Relaxed structures from a DFT study of Mg in place of Ti at the 180° domain wall on (100) in tetragonal PbTiO3

They can include metastable forms and reference structures, such as a clean host or a free molecule. Learned potentials proposed many of the starting structures, and made any amorphous part.

The defect with the wall at one place (MgO108Pb36Ti35, charge -2), relaxed in r2SCAN+rVV10:
180
Lattice="8.2658 0 0 0 7.8106 0 0.0004 0.0001 35.1343" pbc="T T T"
O 1.982 1.873 0.02
O 6.116 1.874 0.02
O 1.983 5.779 0.02
O 6.116 5.779 0.02
O 0.047 1.919 1.95
O 4.179 1.919 1.948
Ti 1.86 2.001 1.938
Ti 5.993 2.001 1.937
O 0.046 5.824 1.949
O 4.18 5.824 1.948
Ti 1.859 5.906 1.938
Ti 5.993 5.906 1.936
O 2.11 3.878 1.991
O 6.243 3.879 1.993
O 2.11 7.784 1.992
O 6.243 7.784 1.993
Pb 3.75 0.026 3.877
Pb 7.884 0.027 3.877
O 2.171 1.926 3.917
O 6.304 1.925 3.919
Pb 3.75 3.932 3.877
Pb 7.884 3.931 3.876
O 2.171 5.83 3.916
O 6.305 5.831 3.918
Ti 1.855 1.95 5.846
Ti 5.988 1.95 5.846
Ti 1.854 5.855 5.847
Ti 5.989 5.855 5.843
O 0.083 1.938 5.858
O 4.217 1.937 5.857
O 2.176 3.892 5.864
O 6.31 3.892 5.868
O 0.083 5.843 5.858
O 4.218 5.843 5.854
O 2.176 7.798 5.863
O 6.311 7.797 5.868
O 2.186 1.94 7.803
O 6.321 1.941 7.81
Pb 3.759 3.901 7.795
Pb 7.895 3.898 7.795
O 2.19 5.846 7.801
O 6.321 5.845 7.806
Pb 3.759 7.804 7.795
Pb 7.895 7.807 7.795
O 4.226 1.944 9.749
O 2.183 3.895 9.743
O 0.088 5.848 9.749
O 4.23 5.849 9.744
Ti 5.998 5.85 9.744
O 2.183 7.803 9.743
O 0.091 1.943 9.757
Ti 1.862 1.945 9.751
Ti 5.994 1.945 9.756
O 6.319 3.896 9.757
Ti 1.859 5.85 9.755
O 6.319 7.802 9.756
Pb 7.899 0.002 11.711
O 2.187 1.945 11.691
O 6.321 1.945 11.709
Pb 3.758 3.901 11.711
Pb 7.899 3.891 11.711
O 2.192 5.851 11.678
O 6.322 5.85 11.699
Pb 3.758 7.802 11.71
O 2.173 0.001 13.619
O 0.09 1.945 13.65
O 2.172 3.894 13.617
O 4.226 5.852 13.613
Ti 5.992 5.853 13.633
Ti 1.861 1.948 13.657
O 4.224 1.947 13.651
Ti 5.987 1.949 13.676
O 6.324 3.9 13.659
O 0.07 5.851 13.656
Ti 1.854 5.853 13.666
O 6.325 7.804 13.659
O 2.187 5.852 15.523
O 2.152 1.95 15.595
O 6.33 1.944 15.615
Pb 7.917 3.945 15.618
O 6.29 5.852 15.598
Pb 7.914 7.784 15.61
Pb 3.717 3.95 15.654
Pb 3.716 7.767 15.652
Ti 6.074 5.865 17.535
O 6.292 0.009 17.576
O 2.207 0.067 17.584
O 0.059 1.943 17.587
O 4.23 1.95 17.573
Ti 1.852 1.952 17.552
Ti 6.001 1.961 17.562
O 2.2 3.835 17.59
O 6.289 3.886 17.576
O 4.252 5.849 17.591
Mg 1.908 5.861 17.556
O 8.162 5.843 17.66
Pb 8.005 4.047 19.347
Pb 3.765 3.976 19.4
Pb 7.978 7.744 19.357
Pb 3.76 7.786 19.401
O 6.305 1.934 19.531
O 2.171 1.939 19.559
O 2.205 5.85 19.621
O 6.27 5.847 19.57
Ti 1.911 1.985 21.449
Ti 6.071 1.995 21.41
O 2.199 3.891 21.547
O 6.326 3.896 21.543
O 0.105 5.842 21.528
Ti 1.924 5.896 21.468
Ti 6.052 5.896 21.468
O 6.335 7.8 21.539
O 2.194 0 21.555
O 0.111 1.944 21.563
O 4.264 1.94 21.551
O 4.245 5.853 21.59
Pb 4.042 0.118 23.305
Pb 8.137 0.098 23.307
Pb 4.022 3.978 23.303
Pb 8.147 3.993 23.304
O 2.159 1.923 23.458
O 6.285 1.907 23.456
O 2.133 5.806 23.472
O 6.302 5.822 23.46
Ti 2.242 1.976 25.349
Ti 6.379 1.978 25.343
Ti 2.249 5.883 25.35
O 4.057 1.929 25.42
O 8.192 1.931 25.414
O 6.134 3.887 25.448
O 4.06 5.836 25.418
O 8.187 5.834 25.436
Ti 6.379 5.881 25.358
O 2.004 3.885 25.465
O 2.001 7.794 25.455
O 6.135 7.793 25.452
Pb 0.333 0.016 27.253
Pb 4.464 0.022 27.251
Pb 0.334 3.925 27.253
Pb 4.463 3.922 27.251
O 1.927 1.93 27.376
O 6.061 1.934 27.373
O 1.928 5.841 27.379
O 6.056 5.837 27.375
O 3.998 1.938 29.327
O 8.13 1.938 29.329
Ti 2.222 1.957 29.264
Ti 6.354 1.958 29.263
O 1.906 3.894 29.34
O 6.038 3.894 29.341
O 3.998 5.843 29.33
O 8.129 5.844 29.327
Ti 2.223 5.863 29.266
Ti 6.353 5.863 29.266
O 1.906 7.8 29.344
O 6.037 7.8 29.339
Pb 0.3 0.033 31.178
Pb 4.433 0.033 31.178
Pb 0.301 3.937 31.178
Pb 4.433 3.937 31.178
O 1.881 1.933 31.27
O 6.013 1.931 31.269
O 1.88 5.835 31.27
O 6.014 5.837 31.269
Ti 2.166 2.011 33.182
Ti 6.299 2.011 33.182
O 1.898 3.887 33.221
O 6.031 3.887 33.219
Ti 2.166 5.917 33.182
Ti 6.299 5.917 33.182
O 1.899 7.792 33.219
O 6.031 7.792 33.22
O 3.977 1.93 33.253
O 8.11 1.93 33.252
O 3.977 5.835 33.252
O 8.11 5.836 33.253
Pb 0.006 0.183 35.087
Pb 4.137 0.183 35.088
Pb 0.009 4.088 35.085
Pb 4.139 4.089 35.087
